Relaxed structures from a DFT study of the reaction Be (adatom) + In (top layer) → Be (top layer) + In (adatom) (incorporation of an adatom) on clean InN(10-10)

They can include metastable forms and reference structures, such as a clean host or a free molecule. Learned potentials proposed many of the starting structures, and made any amorphous part.

A slab (BeH16In48N48), relaxed in r2SCAN+rVV10 with the first 48 atoms held:
113
Lattice="14.1508 0 0 0 11.4112 0 0 0 22.5" pbc="T T F"
H 0 5.147 6
H 3.538 5.147 6
H 7.075 5.147 6
H 10.613 5.147 6
H 0 10.852 6
H 3.538 10.852 6
H 7.075 10.852 6
H 10.613 10.852 6
H 0 2.487 6.701
H 3.538 2.487 6.701
H 7.075 2.487 6.701
H 10.613 2.487 6.701
H 0 8.193 6.701
H 3.538 8.193 6.701
H 7.075 8.193 6.701
H 10.613 8.193 6.701
In 0 0 7.658
In 3.538 0 7.658
In 7.075 0 7.658
In 10.613 0 7.658
N 0 2.165 7.658
N 3.538 2.165 7.658
N 7.075 2.165 7.658
N 10.613 2.165 7.658
In 0 5.706 7.658
In 3.538 5.706 7.658
In 7.075 5.706 7.658
In 10.613 5.706 7.658
N 0 7.87 7.658
N 3.538 7.87 7.658
N 7.075 7.87 7.658
N 10.613 7.87 7.658
In 1.769 2.853 8.68
In 5.307 2.853 8.68
In 8.844 2.853 8.68
In 12.382 2.853 8.68
N 1.769 5.018 8.68
N 5.307 5.018 8.68
N 8.844 5.018 8.68
N 12.382 5.018 8.68
In 1.769 8.558 8.68
In 5.307 8.558 8.68
In 8.844 8.558 8.68
In 12.382 8.558 8.68
N 1.769 10.723 8.68
N 5.307 10.723 8.68
N 8.844 10.723 8.68
N 12.382 10.723 8.68
N 1.792 2.141 10.718
N 5.303 2.107 10.678
N 8.826 2.126 10.718
N 12.381 2.149 10.722
In 5.31 5.649 10.735
In 12.366 5.648 10.735
In 1.78 5.655 10.725
In 8.845 5.654 10.733
N 1.785 7.838 10.698
N 5.308 7.838 10.703
N 8.846 7.844 10.707
N 12.365 7.832 10.7
In 1.817 11.38 10.714
In 12.351 11.386 10.709
In 5.301 11.349 10.758
In 8.832 11.358 10.763
N 0.003 10.67 11.648
In 3.589 2.85 11.736
In 7.031 2.844 11.73
In 10.587 2.844 11.722
In 0.021 2.885 11.685
N 3.527 5.003 11.728
N 7.09 4.999 11.724
In 0.001 8.513 11.653
In 3.55 8.543 11.704
In 7.072 8.536 11.711
In 10.604 8.559 11.698
N -0.001 5.028 11.751
N 10.61 4.999 11.773
N 3.52 10.704 11.848
N 7.066 10.694 11.81
N 10.635 10.718 11.822
In 0.019 0.012 13.62
N 0.06 2.148 13.786
N 10.573 2.13 13.828
N 3.771 2.182 13.825
N 6.825 2.184 13.815
N 7.063 7.746 13.788
N 0.016 7.836 13.76
N 3.55 7.768 13.787
N 10.603 7.84 13.797
In 7.009 0.043 13.928
In 3.615 5.574 13.876
In 7.005 5.557 13.879
In 0.028 5.656 13.87
In 10.579 5.654 13.89
In 10.631 11.393 13.945
In 3.57 0.049 13.968
Be 5.306 2.986 14.214
In 1.931 3.001 14.525
In 8.682 2.963 14.535
In 12.385 3.02 14.527
N 5.302 4.556 14.486
In 1.806 8.694 14.488
In 5.318 8.686 14.525
In 8.795 8.713 14.528
In 12.388 8.689 14.498
N 1.791 5.019 14.798
N 8.82 4.987 14.8
N 12.388 5.041 14.79
N 8.826 10.739 14.803
N 1.656 10.746 14.883
N 5.286 10.674 14.886
N 12.531 10.742 14.886
In 0.042 11.079 16.621
